Relaxed crystal structures

FeF4 (Cmce), relaxed in r2SCAN+U:
{"group": "Cmce", "cell": {"a": 8.958, "b": 5.281, "c": 5.302}, "sites": [["Fe", "4a", 0, 0, 0], ["F", "8f", 0, 0.304, 0.1923], ["F", "8d", 0.1908, 0, 0]]}

CsFeF5 (P4/mmm), relaxed in r2SCAN+U:
{"group": "P4/mmm", "cell": {"a": 5.714, "c": 4.018}, "sites": [["Cs", "1a", 0, 0, 0], ["Fe", "1d", 0.5, 0.5, 0.5], ["F", "1c", 0.5, 0.5, 0], ["F", "4k", 0.2805, 0.2805, 0.5]]}

Cs2FeF4 (I4/mmm), relaxed in r2SCAN+U:
{"group": "I4/mmm", "cell": {"a": 4.351, "c": 14.383}, "sites": [["Cs", "4e", 0, 0, 0.3544], ["Fe", "2a", 0, 0, 0], ["F", "4c", 0, 0.5, 0], ["F", "4e", 0, 0, 0.1386]]}
